Relaxed structures from a DFT study of a C dangling bond (backed by three Si) near the interface of SiO2 on the polar faces of 4H-SiC

They can include metastable forms and reference structures, such as a clean host or a free molecule. Learned potentials proposed many of the starting structures, and made any amorphous part.

A reaction's end (C91H10O64Si120), relaxed in r2SCAN:
285
Lattice="11.0972 0 0 -0.4268 11.089 0 -0.8096 0.6209 25.9901" pbc="T T T"
C 4.019 4.633 0.517
C 4.916 1.605 0.598
C 1.85 2.382 0.747
C 0.913 5.297 0.726
C 6.105 6.858 0.724
C 3.124 7.625 0.654
C 8.229 9.045 0.701
C 2.287 10.562 0.71
C 10.804 0.126 0.763
C 7.907 1.03 0.789
C 9.958 3.05 0.795
C 6.986 3.884 0.79
C 9.132 6.08 0.807
C 0.14 8.296 0.801
C 5.306 9.725 0.966
Si 3.61 2.871 1.202
Si 2.704 5.84 1.175
Si 5.693 5.119 1.308
Si 1.853 8.829 1.34
Si 4.013 11.026 1.341
Si 1.43 0.662 1.364
Si 6.537 2.165 1.357
Si 0.563 3.571 1.378
Si 8.689 4.323 1.394
Si -0.271 6.589 1.432
Si 7.806 7.329 1.355
Si 4.826 8.029 1.438
Si 9.945 9.51 1.374
Si 7.012 10.304 1.361
Si 9.59 1.367 1.513
C 2.712 5.831 3.134
C 6.556 2.144 3.249
C 3.591 2.884 3.153
C 5.692 5.102 3.211
C 7.839 7.319 3.241
C 1.871 8.805 3.232
C 4.002 11.023 3.239
C 1.439 0.662 3.252
C 9.57 1.385 3.346
C 0.584 3.601 3.26
C 8.7 4.356 3.267
C -0.258 6.57 3.287
C 4.833 8.032 3.293
C 9.967 9.521 3.261
C 7.012 10.305 3.251
Si 2.309 4.11 3.817
Si 6.134 0.425 3.877
Si 3.158 1.169 3.853
Si 0.182 1.89 3.922
Si 8.263 2.629 3.897
Si 5.275 3.375 3.851
Si 10.414 4.839 3.892
Si 7.403 5.59 3.863
Si 4.407 6.311 3.862
Si 1.463 7.067 3.852
Si 9.549 7.803 3.892
Si 6.557 8.558 3.871
Si 3.571 9.3 3.882
Si 0.588 10.024 3.881
Si 8.704 10.75 3.926
C 2.318 4.116 5.736
C 6.143 0.411 5.769
C 3.16 1.166 5.762
C 0.178 1.891 5.799
C 8.272 2.627 5.779
C 5.287 3.373 5.754
C 10.419 4.845 5.773
C 7.416 5.591 5.757
C 4.425 6.325 5.758
C 1.469 7.068 5.751
C 9.56 7.804 5.777
C 6.566 8.557 5.762
C 3.581 9.299 5.775
C 0.597 10.025 5.779
C 8.705 10.751 5.8
Si 1.46 0.664 6.409
Si 9.558 1.393 6.398
Si 6.562 2.133 6.389
Si 3.588 2.886 6.393
Si 0.617 3.623 6.386
Si 8.705 4.357 6.381
Si 5.706 5.1 6.378
Si 2.734 5.833 6.394
Si -0.239 6.574 6.378
Si 7.843 7.321 6.379
Si 4.858 8.057 6.387
Si 1.883 8.793 6.399
Si 9.99 9.527 6.412
Si 6.993 10.273 6.411
Si 4.011 11.022 6.402
C 1.464 0.667 8.301
C 9.562 1.391 8.27
C 6.566 2.125 8.272
C 3.597 2.883 8.294
C 0.628 3.626 8.267
C 8.716 4.356 8.26
C 5.712 5.107 8.26
C 2.74 5.837 8.293
C -0.229 6.579 8.257
C 7.848 7.329 8.253
C 4.869 8.06 8.281
C 1.89 8.793 8.29
C 9.997 9.532 8.295
C 6.999 10.278 8.301
C 4.018 11.019 8.299
Si 9.149 6.112 8.842
Si 7.86 0.916 8.928
Si 4.868 1.65 8.95
Si 1.895 2.399 8.934
Si 10.026 3.105 8.863
Si 6.98 3.855 8.853
Si 4.018 4.605 8.929
Si 1.037 5.344 8.923
Si 6.15 6.828 8.903
Si 3.172 7.563 8.929
Si 0.183 8.297 8.915
Si 8.283 9.043 8.917
Si 5.294 9.782 8.934
Si 2.316 10.52 8.926
Si -0.678 11.264 8.92
C 10.045 3.095 10.725
C 6.979 3.847 10.704
C 9.155 6.119 10.692
C 7.872 0.922 10.839
C 1.9 2.409 10.843
C 4.03 4.609 10.838
C 1.043 5.343 10.834
C 6.159 6.829 10.8
C 3.185 7.567 10.836
C 0.186 8.294 10.807
C 8.29 9.044 10.812
C 5.303 9.783 10.837
C 2.32 10.522 10.815
C -0.675 11.273 10.813
C 4.873 1.651 10.879
Si 8.726 4.354 11.12
Si 1.467 0.673 11.422
Si 5.765 5.092 11.404
Si -0.264 6.561 11.416
Si 7.875 7.299 11.407
Si 1.89 8.798 11.436
Si 10.008 9.542 11.413
Si 9.582 1.426 11.466
Si 6.6 2.163 11.465
Si 3.595 2.9 11.513
Si 0.598 3.623 11.471
Si 2.757 5.844 11.47
Si 4.896 8.06 11.476
Si 7.015 10.278 11.453
Si 4.016 10.998 11.488
C 8.738 4.339 12.844
C 1.48 0.675 13.279
C 5.814 5.08 13.284
C -0.286 6.535 13.32
C 7.9 7.272 13.306
C 1.879 8.797 13.313
C 10.017 9.559 13.284
C 7.023 10.279 13.34
C 9.588 1.456 13.447
C 6.62 2.176 13.399
C 0.567 3.63 13.427
C 2.784 5.86 13.377
C 4.922 8.056 13.418
C 4.022 10.98 13.408
C 3.584 2.92 13.478
Si 7.636 5.439 13.817
Si 8.356 2.88 13.902
Si 10.195 4.795 13.872
Si 4.556 6.301 13.936
Si 1.421 7.073 13.919
Si 9.596 7.817 13.87
Si 0.619 10.045 13.905
Si 8.731 10.782 13.943
Si 6.172 0.425 13.971
Si 3.169 1.145 13.975
Si 0.234 1.876 14
Si 5.35 3.413 13.978
Si 6.664 8.53 13.985
Si 3.563 9.218 14.04
Si 2.253 4.196 14.059
C 8.718 4.411 15.168
H 1.264 7.146 15.367
O 9.542 7.955 15.502
O 6.07 0.409 15.588
O 2.979 1.014 15.609
O 5.528 3.632 15.609
O 4.805 6.173 15.566
O 6.996 8.577 15.62
O 0.675 10.214 15.554
O 8.739 10.534 15.577
O 0.467 1.671 15.657
O 2.02 4.481 15.68
O 3.354 8.948 15.66
Si 8.496 9.025 16.149
Si 1.551 0.543 16.238
H 8.697 4.457 16.253
Si 5.216 4.927 16.531
H 10.483 1.837 16.979
Si 6.263 0.759 17.136
Si 2.437 5.141 17.109
O 2.484 6.758 17.107
Si 3.136 8.247 17.117
O 7.5 1.791 17.262
O 3.918 4.58 17.43
O 6.315 5.309 17.649
O 4.935 1.497 17.717
O 8.782 8.998 17.716
O 10.099 1.615 17.841
O 4.604 8.181 17.781
O 1.25 11.504 17.841
O 6.11 10.431 17.892
O 2.174 9.12 18.08
Si 8.682 2.187 18.294
O 1.543 4.59 18.338
O 8.754 3.807 18.463
Si 5.624 9.074 18.644
O 9.005 6.509 18.667
Si 8.439 8.006 18.941
Si 1.542 10.329 18.945
Si 4.629 2.244 19.125
O 6.827 8.08 19.061
O 3.068 2.618 19.288
Si 5.947 5.065 19.251
O 5.566 3.505 19.407
Si 8.765 5.098 19.443
O 8.305 1.442 19.677
Si 1.948 3.713 19.654
H 4.895 5.95 19.738
O 0.157 9.946 19.665
O 4.887 9.543 19.996
O 7.301 5.259 20.119
O 5.075 1.166 20.239
O 0.602 2.984 20.18
O 2.564 10.717 20.167
O 9.099 8.585 20.284
O 9.882 4.875 20.581
Si 4.12 10.792 20.644
Si -0.924 9.66 20.827
O 2.478 4.671 20.878
Si 8.821 1.175 21.171
Si -0.447 3.615 21.254
O 9.395 11.004 21.267
O 9.598 2.492 21.685
O 1.037 6.687 21.746
O 7.492 0.923 22.058
O -0.21 8.996 22.122
Si 1.676 5.252 22.171
O 4.591 10.76 22.208
O 0.443 4.214 22.481
Si 0.161 7.576 22.777
Si 6.159 0.663 22.893
O 9.904 6.754 23.178
O 5.373 1.954 23.439
O 2.53 5.525 23.508
H 3.58 10.871 23.934
O 8.703 4.487 24.13
O 1.074 7.74 24.113
O 2.54 1.625 24.239
O 2.009 10.018 24.197
O 6.213 10.879 24.231
O 9.601 2.057 24.298
O 4.035 3.678 24.291
O 4.998 6.051 24.319
O 3.856 8.307 24.312
O 6.53 8.381 24.288
O 8.673 10.383 24.334
O -0.106 11.383 24.298
Si 9.501 5.886 24.476
Si 4.117 2.093 24.597
Si 3.643 5.156 24.629
O 3.926 11.354 24.715
Si 5.222 7.566 24.85
Si 2.311 8.534 24.787
Si 7.254 9.756 24.837
H 4.901 11.096 24.766
Si 1.398 11.379 24.841
Si 9.539 11.679 24.887
Si 8.68 3.146 25.07
O -0.193 5.638 25.297
O 8.476 6.815 25.342
O 7.338 2.155 25.378
H 0.961 3.011 25.64
H 6.193 4.492 25.685
H -0.695 8.875 25.695
H 4.49 10.09 25.914

A reaction's end (C91H10O64Si120), relaxed in r2SCAN:
285
Lattice="11.0972 0 0 -0.4268 11.089 0 -0.8096 0.6209 25.9901" pbc="T T T"
C 4.05 4.628 0.515
C 3.141 7.601 0.627
C 4.921 1.646 0.698
C 0.954 5.281 0.721
C 6.135 6.838 0.691
C 8.253 9.013 0.659
C 10.84 0.097 0.759
C 7.942 1.035 0.759
C 1.882 2.369 0.758
C 10.002 3.03 0.782
C 7.022 3.875 0.796
C 9.171 6.052 0.812
C 0.172 8.275 0.807
C 5.252 9.901 0.832
C 2.315 10.546 0.761
Si 3.62 2.899 1.241
Si 2.738 5.828 1.178
Si 5.723 5.115 1.302
Si 7.834 7.307 1.338
Si 4.843 8.078 1.316
Si 1.879 8.808 1.349
Si 7.04 10.323 1.283
Si 1.448 0.65 1.375
Si 6.578 2.171 1.384
Si 0.594 3.561 1.38
Si 8.727 4.302 1.391
Si -0.238 6.57 1.432
Si 9.964 9.484 1.365
Si 9.624 1.351 1.501
Si 3.983 11.093 1.454
C 2.735 5.838 3.131
C 3.602 2.899 3.179
C 5.714 5.108 3.204
C 7.86 7.314 3.226
C 4.862 8.085 3.203
C 1.892 8.801 3.237
C 7.019 10.305 3.199
C 1.454 0.664 3.262
C 9.59 1.381 3.337
C 6.582 2.149 3.264
C 0.607 3.602 3.263
C 8.726 4.35 3.266
C -0.233 6.564 3.288
C 9.982 9.514 3.253
C 4.002 11.05 3.305
Si 2.326 4.123 3.831
Si 4.435 6.341 3.821
Si 6.58 8.566 3.836
Si 6.157 0.429 3.882
Si 3.157 1.191 3.889
Si 0.197 1.89 3.925
Si 8.289 2.629 3.902
Si 5.293 3.386 3.858
Si 10.434 4.837 3.894
Si 7.427 5.589 3.855
Si 1.482 7.067 3.855
Si 9.568 7.798 3.885
Si 3.587 9.309 3.881
Si 0.603 10.023 3.881
Si 8.715 10.745 3.905
C 2.331 4.127 5.744
C 7.433 5.594 5.749
C 4.444 6.346 5.729
C 6.578 8.563 5.738
C 6.161 0.415 5.771
C 3.167 1.178 5.785
C 0.19 1.896 5.801
C 8.289 2.631 5.781
C 5.301 3.38 5.758
C 10.434 4.848 5.774
C 1.482 7.073 5.752
C 9.574 7.805 5.771
C 3.596 9.301 5.772
C 0.61 10.029 5.778
C 8.714 10.752 5.785
Si 1.467 0.668 6.418
Si 9.57 1.394 6.396
Si 6.577 2.138 6.391
Si 3.601 2.897 6.404
Si 0.63 3.628 6.39
Si 8.719 4.361 6.381
Si 5.72 5.112 6.368
Si 2.752 5.846 6.388
Si -0.227 6.577 6.377
Si 7.855 7.325 6.368
Si 4.875 8.066 6.38
Si 1.895 8.797 6.398
Si 10.001 9.529 6.405
Si 7.006 10.275 6.405
Si 4.025 11.027 6.403
C 7.856 7.334 8.245
C 1.47 0.672 8.305
C 9.571 1.393 8.268
C 6.575 2.13 8.272
C 3.606 2.89 8.3
C 0.637 3.63 8.269
C 8.724 4.361 8.259
C 5.72 5.116 8.253
C 2.753 5.846 8.288
C -0.219 6.584 8.255
C 4.881 8.066 8.275
C 1.899 8.799 8.289
C 10.005 9.537 8.29
C 7.009 10.281 8.297
C 4.028 11.023 8.298
Si 9.156 6.117 8.839
Si 7.868 0.92 8.928
Si 1.903 2.404 8.938
Si 10.033 3.109 8.863
Si 6.987 3.862 8.85
Si 4.028 4.613 8.931
Si 1.047 5.35 8.921
Si 6.159 6.835 8.9
Si 3.182 7.569 8.928
Si 0.191 8.303 8.913
Si 8.291 9.047 8.915
Si 5.303 9.787 8.933
Si 2.325 10.525 8.928
Si -0.671 11.268 8.922
Si 4.877 1.656 8.952
C 10.048 3.1 10.724
C 6.981 3.853 10.702
C 9.159 6.124 10.689
C 7.875 0.927 10.838
C 1.904 2.414 10.843
C 4.035 4.615 10.838
C 1.049 5.349 10.832
C 6.163 6.835 10.798
C 3.19 7.573 10.834
C 0.19 8.3 10.804
C 8.293 9.049 10.81
C 5.307 9.788 10.837
C 2.324 10.527 10.815
C -0.671 11.278 10.813
C 4.877 1.655 10.88
Si 8.729 4.359 11.119
Si 1.47 0.678 11.423
Si 5.768 5.098 11.406
Si -0.261 6.566 11.414
Si 7.879 7.304 11.406
Si 1.894 8.804 11.435
Si 10.011 9.547 11.413
Si 9.585 1.431 11.467
Si 6.603 2.168 11.466
Si 3.598 2.906 11.515
Si 0.601 3.628 11.47
Si 2.762 5.849 11.471
Si 4.899 8.065 11.479
Si 7.018 10.283 11.454
Si 4.019 11.002 11.492
C 8.738 4.344 12.843
C 1.48 0.681 13.279
C 5.815 5.086 13.286
C -0.286 6.54 13.317
C 7.9 7.277 13.304
C 1.877 8.802 13.311
C 10.016 9.564 13.283
C 7.022 10.284 13.341
C 9.587 1.46 13.447
C 6.62 2.181 13.4
C 0.567 3.634 13.423
C 2.784 5.865 13.377
C 4.919 8.061 13.422
C 4.021 10.985 13.411
C 3.584 2.925 13.478
Si 7.636 5.444 13.818
Si 8.356 2.885 13.902
Si 10.195 4.799 13.87
Si 4.556 6.305 13.941
Si 1.42 7.078 13.917
Si 9.595 7.821 13.87
Si 0.618 10.051 13.905
Si 8.73 10.785 13.945
Si 6.17 0.43 13.977
Si 3.167 1.15 13.978
Si 0.233 1.881 14.001
Si 5.349 3.418 13.98
Si 6.662 8.534 13.984
Si 3.557 9.223 14.048
Si 2.25 4.201 14.059
C 8.719 4.415 15.168
H 1.258 7.152 15.364
O 9.538 7.958 15.501
O 6.061 0.417 15.592
O 2.973 1.02 15.611
O 5.516 3.633 15.612
O 4.801 6.174 15.571
O 6.99 8.577 15.618
O 0.669 10.221 15.553
O 8.735 10.534 15.578
O 0.461 1.677 15.658
O 2.005 4.487 15.676
O 3.329 8.956 15.667
Si 8.489 9.025 16.15
Si 1.545 0.549 16.242
H 8.699 4.46 16.253
Si 5.199 4.925 16.538
H 10.463 1.841 16.988
Si 6.25 0.761 17.145
Si 2.414 5.145 17.11
O 2.458 6.761 17.106
Si 3.091 8.258 17.128
O 7.485 1.796 17.266
O 3.894 4.583 17.429
O 4.921 1.488 17.736
O 6.294 5.294 17.663
O 8.761 8.991 17.717
O 10.08 1.611 17.848
O 4.555 8.202 17.796
O 1.238 11.509 17.844
O 6.097 10.429 17.892
O 2.101 9.111 18.086
Si 8.664 2.185 18.306
O 1.514 4.594 18.334
O 8.743 3.806 18.475
O 8.972 6.508 18.682
Si 5.591 9.085 18.652
Si 8.4 8.005 18.942
Si 1.492 10.332 18.96
Si 4.588 2.23 19.141
O 6.789 8.075 19.051
O 3.025 2.612 19.266
Si 5.918 5.05 19.264
O 5.523 3.495 19.425
Si 8.739 5.095 19.458
Si 1.914 3.708 19.647
O 8.276 1.441 19.683
H 4.871 5.945 19.746
O 0.081 10.015 19.672
O 4.865 9.558 20.004
O 7.273 5.242 20.131
O 0.566 2.988 20.181
O 2.517 10.678 20.188
O 4.992 1.163 20.275
O 9.05 8.599 20.284
O 9.857 4.883 20.598
Si 4.072 10.778 20.684
Si -0.996 9.691 20.833
O 2.463 4.655 20.873
Si 8.723 1.196 21.206
Si -0.478 3.614 21.264
O 9.28 10.996 21.325
O 9.557 2.497 21.693
O 1.058 6.682 21.76
O 7.351 1.042 22.046
O -0.245 8.992 22.091
Si 1.68 5.236 22.176
O 4.538 10.713 22.24
O 0.434 4.21 22.484
Si 0.141 7.579 22.747
Si 5.705 11.608 22.979
O 9.915 6.724 23.167
O 2.563 5.477 23.505
O 5.347 1.69 23.735
O 8.8 4.424 24.105
O 1.027 7.802 24.092
O 6.437 10.688 24.065
O 3.82 7.978 24.218
O 6.717 8.158 24.2
O 2.731 1.466 24.324
O 9.677 1.966 24.293
O 4.061 3.626 24.307
O 5.119 5.918 24.329
O 2.269 9.977 24.299
O 0.021 11.307 24.318
O 8.857 10.228 24.369
Si 9.566 5.837 24.468
Si 3.696 5.125 24.619
Si 4.17 2.096 24.782
Si 5.315 7.473 24.785
Si 2.355 8.414 24.758
Si 7.387 9.597 24.756
H 5.187 9.51 24.879
H 3.665 10.457 24.902
Si 1.507 11.287 24.901
Si 9.638 11.589 24.882
Si 8.764 3.087 25.048
O -0.119 5.614 25.285
O 7.403 2.139 25.36
O 8.554 6.752 25.356
O 4.232 11.041 25.455
H 5.28 9.225 25.553
H 1.002 3.003 25.651
H 6.236 4.472 25.692
H -0.654 8.847 25.702

A reaction's end (C91H10O64Si120), relaxed in r2SCAN:
285
Lattice="11.0972 0 0 -0.4268 11.089 0 -0.8096 0.6209 25.9901" pbc="T T T"
C 4.019 4.633 0.518
C 4.916 1.605 0.598
C 1.849 2.382 0.747
C 0.912 5.297 0.727
C 6.105 6.858 0.724
C 3.124 7.625 0.654
C 8.229 9.045 0.702
C 2.287 10.562 0.711
C 10.804 0.126 0.763
C 7.907 1.029 0.79
C 9.958 3.05 0.796
C 6.985 3.884 0.79
C 9.131 6.08 0.808
C 0.14 8.296 0.801
C 5.306 9.725 0.967
Si 3.61 2.871 1.203
Si 2.704 5.84 1.176
Si 5.692 5.119 1.308
Si 1.853 8.829 1.341
Si 4.013 11.026 1.342
Si 1.43 0.662 1.365
Si 6.537 2.165 1.358
Si 0.562 3.571 1.379
Si 8.689 4.323 1.394
Si -0.272 6.589 1.432
Si 7.806 7.329 1.356
Si 4.826 8.029 1.438
Si 9.945 9.51 1.375
Si 7.012 10.304 1.361
Si 9.59 1.366 1.514
C 2.712 5.831 3.134
C 6.556 2.144 3.25
C 3.591 2.884 3.154
C 5.692 5.102 3.211
C 7.839 7.319 3.241
C 1.871 8.805 3.232
C 4.002 11.023 3.24
C 1.439 0.662 3.252
C 9.57 1.385 3.346
C 0.584 3.601 3.26
C 8.7 4.356 3.267
C -0.258 6.57 3.287
C 4.833 8.032 3.294
C 9.966 9.521 3.261
C 7.012 10.305 3.251
Si 2.309 4.11 3.817
Si 6.134 0.425 3.878
Si 3.157 1.169 3.853
Si 0.182 1.89 3.922
Si 8.263 2.629 3.897
Si 5.274 3.375 3.851
Si 10.414 4.839 3.892
Si 7.403 5.59 3.864
Si 4.407 6.311 3.863
Si 1.463 7.067 3.852
Si 9.549 7.803 3.892
Si 6.557 8.558 3.872
Si 3.571 9.3 3.883
Si 0.588 10.024 3.882
Si 8.704 10.75 3.926
C 2.318 4.116 5.736
C 6.143 0.411 5.77
C 3.159 1.166 5.763
C 0.178 1.891 5.799
C 8.272 2.627 5.78
C 5.287 3.373 5.755
C 10.419 4.845 5.773
C 7.416 5.591 5.757
C 4.425 6.325 5.758
C 1.469 7.068 5.752
C 9.56 7.804 5.777
C 6.566 8.557 5.762
C 3.581 9.299 5.776
C 0.597 10.025 5.779
C 8.705 10.751 5.801
Si 1.46 0.664 6.409
Si 9.558 1.393 6.398
Si 6.561 2.133 6.389
Si 3.588 2.886 6.393
Si 0.617 3.623 6.386
Si 8.705 4.357 6.381
Si 5.706 5.1 6.378
Si 2.734 5.833 6.395
Si -0.24 6.574 6.378
Si 7.843 7.321 6.379
Si 4.858 8.057 6.387
Si 1.882 8.793 6.399
Si 9.99 9.527 6.412
Si 6.993 10.273 6.411
Si 4.011 11.021 6.402
C 1.463 0.667 8.301
C 9.562 1.391 8.27
C 6.566 2.125 8.272
C 3.597 2.882 8.294
C 0.628 3.626 8.267
C 8.716 4.356 8.26
C 5.712 5.107 8.26
C 2.74 5.837 8.293
C -0.229 6.579 8.257
C 7.848 7.329 8.253
C 4.869 8.06 8.281
C 1.889 8.793 8.29
C 9.997 9.532 8.295
C 6.999 10.278 8.301
C 4.018 11.019 8.299
Si 9.149 6.112 8.842
Si 7.86 0.916 8.928
Si 4.868 1.65 8.95
Si 1.895 2.399 8.934
Si 10.025 3.105 8.863
Si 6.98 3.855 8.852
Si 4.018 4.605 8.929
Si 1.036 5.344 8.923
Si 6.15 6.828 8.903
Si 3.172 7.562 8.929
Si 0.183 8.297 8.915
Si 8.283 9.043 8.917
Si 5.294 9.782 8.933
Si 2.316 10.52 8.926
Si -0.678 11.264 8.92
C 10.044 3.095 10.725
C 6.979 3.847 10.704
C 9.155 6.119 10.692
C 7.871 0.922 10.839
C 1.9 2.409 10.842
C 4.03 4.608 10.837
C 1.043 5.343 10.834
C 6.159 6.829 10.799
C 3.185 7.567 10.836
C 0.186 8.294 10.806
C 8.289 9.044 10.812
C 5.303 9.783 10.837
C 2.319 10.522 10.815
C -0.675 11.273 10.813
C 4.873 1.651 10.879
Si 8.726 4.354 11.12
Si 1.467 0.673 11.422
Si 5.764 5.092 11.404
Si -0.264 6.561 11.416
Si 7.875 7.299 11.407
Si 1.89 8.798 11.435
Si 10.008 9.542 11.413
Si 9.582 1.426 11.466
Si 6.6 2.163 11.465
Si 3.595 2.9 11.513
Si 0.598 3.623 11.471
Si 2.757 5.844 11.47
Si 4.896 8.06 11.476
Si 7.015 10.278 11.453
Si 4.016 10.998 11.488
C 8.738 4.339 12.844
C 1.48 0.675 13.279
C 5.814 5.08 13.283
C -0.286 6.535 13.32
C 7.9 7.272 13.306
C 1.878 8.796 13.312
C 10.017 9.559 13.284
C 7.023 10.279 13.34
C 9.587 1.456 13.447
C 6.62 2.176 13.399
C 0.567 3.63 13.427
C 2.783 5.86 13.377
C 4.922 8.056 13.417
C 4.022 10.98 13.408
C 3.584 2.92 13.478
Si 7.635 5.439 13.817
Si 8.356 2.88 13.902
Si 10.194 4.795 13.872
Si 4.556 6.301 13.935
Si 1.421 7.073 13.919
Si 9.596 7.816 13.87
Si 0.619 10.045 13.905
Si 8.731 10.782 13.943
Si 6.172 0.424 13.971
Si 3.169 1.145 13.975
Si 0.234 1.876 13.999
Si 5.35 3.413 13.977
Si 6.664 8.53 13.984
Si 3.563 9.218 14.04
Si 2.252 4.196 14.059
C 8.718 4.41 15.168
H 1.264 7.146 15.367
O 9.542 7.954 15.502
O 6.071 0.408 15.587
O 2.979 1.014 15.608
O 5.528 3.632 15.608
O 4.805 6.173 15.565
O 6.996 8.577 15.62
O 0.675 10.213 15.554
O 8.739 10.534 15.577
O 0.467 1.671 15.657
O 2.02 4.481 15.68
O 3.354 8.949 15.659
Si 8.496 9.025 16.149
Si 1.551 0.543 16.238
H 8.697 4.457 16.253
Si 5.216 4.927 16.53
H 10.483 1.836 16.978
Si 6.263 0.758 17.135
Si 2.437 5.141 17.109
O 2.484 6.758 17.107
Si 3.137 8.247 17.117
O 7.5 1.79 17.262
O 3.918 4.58 17.429
O 6.315 5.309 17.647
O 4.935 1.497 17.716
O 8.782 8.998 17.716
O 10.1 1.614 17.841
O 4.605 8.18 17.779
O 1.249 11.503 17.841
O 6.109 10.431 17.893
O 2.176 9.121 18.08
Si 8.683 2.187 18.293
O 1.544 4.59 18.338
O 8.755 3.807 18.461
Si 5.624 9.074 18.644
O 9.007 6.509 18.666
Si 8.439 8.005 18.941
Si 1.542 10.329 18.945
Si 4.63 2.244 19.123
O 6.827 8.08 19.061
Si 5.948 5.065 19.25
O 3.07 2.619 19.288
O 5.567 3.504 19.405
Si 8.766 5.097 19.442
O 8.306 1.444 19.678
Si 1.949 3.713 19.654
H 4.895 5.95 19.737
O 0.158 9.945 19.666
O 4.886 9.541 19.996
O 7.302 5.259 20.117
O 5.078 1.165 20.237
O 0.603 2.984 20.18
O 2.565 10.718 20.166
O 9.1 8.584 20.284
O 9.882 4.874 20.58
Si 4.121 10.792 20.643
Si -0.924 9.659 20.828
O 2.479 4.672 20.878
Si 8.821 1.175 21.172
Si -0.446 3.615 21.254
O 9.395 11.003 21.266
O 9.6 2.491 21.686
O 1.037 6.688 21.747
O 7.492 0.925 22.059
O -0.212 8.996 22.123
Si 1.676 5.253 22.171
O 4.593 10.761 22.207
O 0.443 4.215 22.481
Si 0.16 7.576 22.777
Si 6.159 0.663 22.893
O 9.904 6.753 23.178
O 5.373 1.954 23.44
O 2.53 5.525 23.508
H 3.581 10.87 23.933
O 8.702 4.487 24.131
O 1.074 7.739 24.114
O 2.54 1.625 24.24
O 2.007 10.017 24.198
O 6.214 10.879 24.232
O 9.6 2.057 24.299
O 4.035 3.678 24.292
O 4.999 6.051 24.32
O 3.856 8.306 24.312
O 6.53 8.381 24.288
O 8.674 10.383 24.335
O -0.106 11.384 24.298
Si 9.501 5.886 24.476
Si 4.116 2.094 24.598
Si 3.643 5.157 24.629
O 3.926 11.352 24.715
Si 2.31 8.534 24.788
Si 7.254 9.756 24.837
H 4.901 11.096 24.767
Si 1.398 11.379 24.842
Si 5.221 7.566 24.85
Si 9.539 11.679 24.888
Si 8.68 3.146 25.071
O -0.194 5.638 25.298
O 8.476 6.816 25.343
O 7.337 2.155 25.378
H 0.961 3.011 25.641
H 6.192 4.492 25.685
H -0.694 8.876 25.696
H 4.488 10.09 25.915
